Relaxed structures from a DFT study of N2 adsorbed on Ru(10-11)

They can include metastable forms and reference structures, such as a clean host or a free molecule. Learned potentials proposed many of the starting structures, and made any amorphous part.

A slab (N2Ru56), relaxed in rev-vdW-DF2 with the first 28 atoms held:
58
Lattice="9.7555 0 0 -4.8777 9.4871 0 0 0 22.5" pbc="T T F"
Ru 3.493 0 6
Ru 8.371 1.355 6
Ru 3.493 2.711 6
Ru -1.385 4.066 6
Ru 3.493 5.421 6
Ru -1.385 6.777 6
Ru 3.493 8.132 6
Ru 0.866 0 6.343
Ru 5.743 1.355 6.343
Ru 0.866 2.711 6.343
Ru 5.744 4.066 6.343
Ru 0.866 5.421 6.343
Ru 5.744 6.777 6.343
Ru 0.866 8.132 6.343
Ru 7.241 0 8.058
Ru 2.363 1.355 8.058
Ru 7.241 2.711 8.058
Ru 2.363 4.066 8.058
Ru -2.515 5.421 8.058
Ru 2.363 6.777 8.058
Ru -2.515 8.132 8.058
Ru 4.614 0 8.401
Ru -0.264 1.355 8.401
Ru 4.614 2.711 8.401
Ru -0.264 4.066 8.401
Ru 4.614 5.421 8.401
Ru -0.264 6.777 8.401
Ru 4.614 8.132 8.401
Ru 1.235 0.005 10.132
Ru 6.108 1.367 10.141
Ru 6.111 4.065 10.139
Ru 1.235 5.431 10.13
Ru 1.226 2.72 10.178
Ru 6.096 6.778 10.151
Ru 1.219 8.147 10.153
Ru 8.362 0.014 10.489
Ru 3.479 1.358 10.478
Ru 8.347 2.712 10.475
Ru 3.481 4.076 10.481
Ru -1.392 5.416 10.491
Ru 3.472 6.789 10.473
Ru -1.404 8.13 10.477
Ru 5.003 0.004 12.143
Ru 5.02 2.718 12.138
Ru 5 5.434 12.14
Ru 0.131 6.8 12.137
Ru 5.008 8.121 12.138
Ru 0.17 1.358 12.23
Ru 0.168 4.08 12.23
Ru 2.421 2.714 12.447
Ru 2.347 5.436 12.423
Ru -2.539 6.793 12.419
Ru 2.338 8.119 12.422
Ru -2.531 9.48 12.422
Ru 7.228 1.282 12.499
Ru 7.221 4.146 12.505
N 8.665 2.083 13.651
N -1.082 3.359 13.657

A slab (N2Ru56), relaxed in rev-vdW-DF2 with the first 28 atoms held:
58
Lattice="9.7555 0 0 -4.8777 9.4871 0 0 0 22.5" pbc="T T F"
Ru 3.493 0 6
Ru 8.371 1.355 6
Ru 3.493 2.711 6
Ru -1.385 4.066 6
Ru 3.493 5.421 6
Ru -1.385 6.777 6
Ru 3.493 8.132 6
Ru 0.866 0 6.343
Ru 5.743 1.355 6.343
Ru 0.866 2.711 6.343
Ru 5.744 4.066 6.343
Ru 0.866 5.421 6.343
Ru 5.744 6.777 6.343
Ru 0.866 8.132 6.343
Ru 7.241 0 8.058
Ru 2.363 1.355 8.058
Ru 7.241 2.711 8.058
Ru 2.363 4.066 8.058
Ru -2.515 5.421 8.058
Ru 2.363 6.777 8.058
Ru -2.515 8.132 8.058
Ru 4.614 0 8.401
Ru -0.264 1.355 8.401
Ru 4.614 2.711 8.401
Ru -0.264 4.066 8.401
Ru 4.614 5.421 8.401
Ru -0.264 6.777 8.401
Ru 4.614 8.132 8.401
Ru 1.224 5.43 10.146
Ru 1.223 0.006 10.153
Ru 6.101 1.366 10.153
Ru 1.225 2.725 10.152
Ru 6.108 4.077 10.156
Ru 6.108 6.781 10.155
Ru 1.225 8.134 10.152
Ru 8.351 0.002 10.488
Ru 3.473 1.363 10.488
Ru 8.358 2.714 10.486
Ru 3.473 4.072 10.49
Ru -1.382 5.428 10.49
Ru 3.474 6.782 10.49
Ru -1.398 8.14 10.485
Ru 5.012 0.01 12.146
Ru 0.133 1.359 12.145
Ru 5.018 2.717 12.144
Ru 0.133 4.071 12.146
Ru 5.028 5.426 12.141
Ru 0.135 6.787 12.146
Ru 5.02 8.136 12.144
Ru 2.347 0.005 12.428
Ru 7.225 1.365 12.427
Ru 2.345 2.694 12.424
Ru 7.232 4.071 12.432
Ru -2.525 6.785 12.429
Ru 2.344 8.163 12.425
Ru 2.385 5.427 12.543
N 2.511 5.425 14.512
N 2.572 5.423 15.63

A slab (N2Ru56), relaxed in rev-vdW-DF2 with the first 28 atoms held:
58
Lattice="9.7555 0 0 -4.8777 9.4871 0 0 0 22.5" pbc="T T F"
Ru 3.493 0 6
Ru 8.371 1.355 6
Ru 3.493 2.711 6
Ru -1.385 4.066 6
Ru 3.493 5.421 6
Ru -1.385 6.777 6
Ru 3.493 8.132 6
Ru 0.866 0 6.343
Ru 5.743 1.355 6.343
Ru 0.866 2.711 6.343
Ru 5.744 4.066 6.343
Ru 0.866 5.421 6.343
Ru 5.744 6.777 6.343
Ru 0.866 8.132 6.343
Ru 7.241 0 8.058
Ru 2.363 1.355 8.058
Ru 7.241 2.711 8.058
Ru 2.363 4.066 8.058
Ru -2.515 5.421 8.058
Ru 2.363 6.777 8.058
Ru -2.515 8.132 8.058
Ru 4.614 0 8.401
Ru -0.264 1.355 8.401
Ru 4.614 2.711 8.401
Ru -0.264 4.066 8.401
Ru 4.614 5.421 8.401
Ru -0.264 6.777 8.401
Ru 4.614 8.132 8.401
Ru 1.221 0.009 10.143
Ru 1.225 2.717 10.149
Ru 6.099 1.359 10.156
Ru 6.098 4.075 10.158
Ru 1.22 5.429 10.158
Ru 6.103 6.786 10.151
Ru 1.222 8.144 10.157
Ru 8.343 0.005 10.482
Ru 3.484 1.347 10.498
Ru 8.348 2.712 10.489
Ru 3.474 4.071 10.483
Ru -1.405 5.427 10.482
Ru 3.472 6.786 10.487
Ru -1.395 8.149 10.495
Ru 0.129 1.366 12.144
Ru 5.014 2.736 12.137
Ru 0.132 4.069 12.144
Ru 5.006 5.43 12.145
Ru 0.136 6.763 12.138
Ru 5.009 8.133 12.143
Ru 5.011 0.007 12.277
Ru 2.3 0.008 12.417
Ru 7.258 1.389 12.43
Ru 2.336 2.718 12.425
Ru 7.223 4.084 12.429
Ru 2.345 5.419 12.431
Ru -2.54 6.781 12.424
Ru 2.382 8.11 12.428
N 4.791 0.006 14.228
N 4.693 0.005 15.345

A slab (N2Ru56), relaxed in rev-vdW-DF2 with the first 28 atoms held:
58
Lattice="9.7555 0 0 -4.8777 9.4871 0 0 0 22.5" pbc="T T F"
Ru 3.493 0 6
Ru 8.371 1.355 6
Ru 3.493 2.711 6
Ru -1.385 4.066 6
Ru 3.493 5.421 6
Ru -1.385 6.777 6
Ru 3.493 8.132 6
Ru 0.866 0 6.343
Ru 5.743 1.355 6.343
Ru 0.866 2.711 6.343
Ru 5.744 4.066 6.343
Ru 0.866 5.421 6.343
Ru 5.744 6.777 6.343
Ru 0.866 8.132 6.343
Ru 7.241 0 8.058
Ru 2.363 1.355 8.058
Ru 7.241 2.711 8.058
Ru 2.363 4.066 8.058
Ru -2.515 5.421 8.058
Ru 2.363 6.777 8.058
Ru -2.515 8.132 8.058
Ru 4.614 0 8.401
Ru -0.264 1.355 8.401
Ru 4.614 2.711 8.401
Ru -0.264 4.066 8.401
Ru 4.614 5.421 8.401
Ru -0.264 6.777 8.401
Ru 4.614 8.132 8.401
Ru 6.115 1.357 10.129
Ru 6.111 6.789 10.128
Ru 1.221 8.134 10.149
Ru 1.225 0.015 10.153
Ru 1.231 2.721 10.152
Ru 6.109 4.071 10.163
Ru 1.234 5.425 10.154
Ru 3.483 1.381 10.509
Ru 8.35 2.707 10.471
Ru 3.469 4.069 10.477
Ru -1.404 5.436 10.47
Ru 3.486 6.76 10.511
Ru -1.403 8.15 10.478
Ru 3.476 9.479 10.479
Ru 5.013 0.002 12.137
Ru 0.136 1.359 12.137
Ru 0.108 4.073 12.116
Ru 0.128 6.784 12.134
Ru 5.015 8.145 12.139
Ru 5.035 2.697 12.234
Ru 5.032 5.445 12.233
Ru 7.225 1.36 12.419
Ru 7.306 4.072 12.438
Ru -2.536 6.784 12.42
Ru 2.341 8.153 12.425
Ru -2.535 9.477 12.431
Ru 2.333 2.64 12.507
Ru 2.333 5.512 12.511
N 4.371 4.07 13.555
N 3.098 4.074 13.708

A slab (N2Ru56), relaxed in rev-vdW-DF2 with the first 28 atoms held:
58
Lattice="9.7555 0 0 -4.8777 9.4871 0 0 0 22.5" pbc="T T F"
Ru 3.493 0 6
Ru 8.371 1.355 6
Ru 3.493 2.711 6
Ru -1.385 4.066 6
Ru 3.493 5.421 6
Ru -1.385 6.777 6
Ru 3.493 8.132 6
Ru 0.866 0 6.343
Ru 5.743 1.355 6.343
Ru 0.866 2.711 6.343
Ru 5.744 4.066 6.343
Ru 0.866 5.421 6.343
Ru 5.744 6.777 6.343
Ru 0.866 8.132 6.343
Ru 7.241 0 8.058
Ru 2.363 1.355 8.058
Ru 7.241 2.711 8.058
Ru 2.363 4.066 8.058
Ru -2.515 5.421 8.058
Ru 2.363 6.777 8.058
Ru -2.515 8.132 8.058
Ru 4.614 0 8.401
Ru -0.264 1.355 8.401
Ru 4.614 2.711 8.401
Ru -0.264 4.066 8.401
Ru 4.614 5.421 8.401
Ru -0.264 6.777 8.401
Ru 4.614 8.132 8.401
Ru 1.221 5.43 10.143
Ru 1.225 8.138 10.149
Ru 1.22 0.009 10.158
Ru 6.098 1.364 10.158
Ru 1.225 2.72 10.151
Ru 6.1 4.078 10.156
Ru 6.099 6.78 10.156
Ru 8.352 0.005 10.483
Ru 3.473 1.361 10.482
Ru 8.35 2.72 10.487
Ru 3.483 4.083 10.495
Ru -1.413 5.426 10.482
Ru 3.484 6.768 10.498
Ru -1.407 8.134 10.489
Ru 5.01 0.003 12.144
Ru 0.128 1.364 12.145
Ru 5.014 2.697 12.138
Ru 0.131 4.068 12.143
Ru 0.128 6.788 12.144
Ru 5.014 8.157 12.137
Ru 5.011 5.428 12.277
Ru 2.346 0.019 12.429
Ru 7.222 1.353 12.431
Ru 2.337 2.716 12.424
Ru 7.259 4.045 12.429
Ru 2.3 5.43 12.417
Ru -2.498 6.809 12.43
Ru 2.335 8.14 12.425
N 4.769 5.424 14.225
N 4.654 5.421 15.341
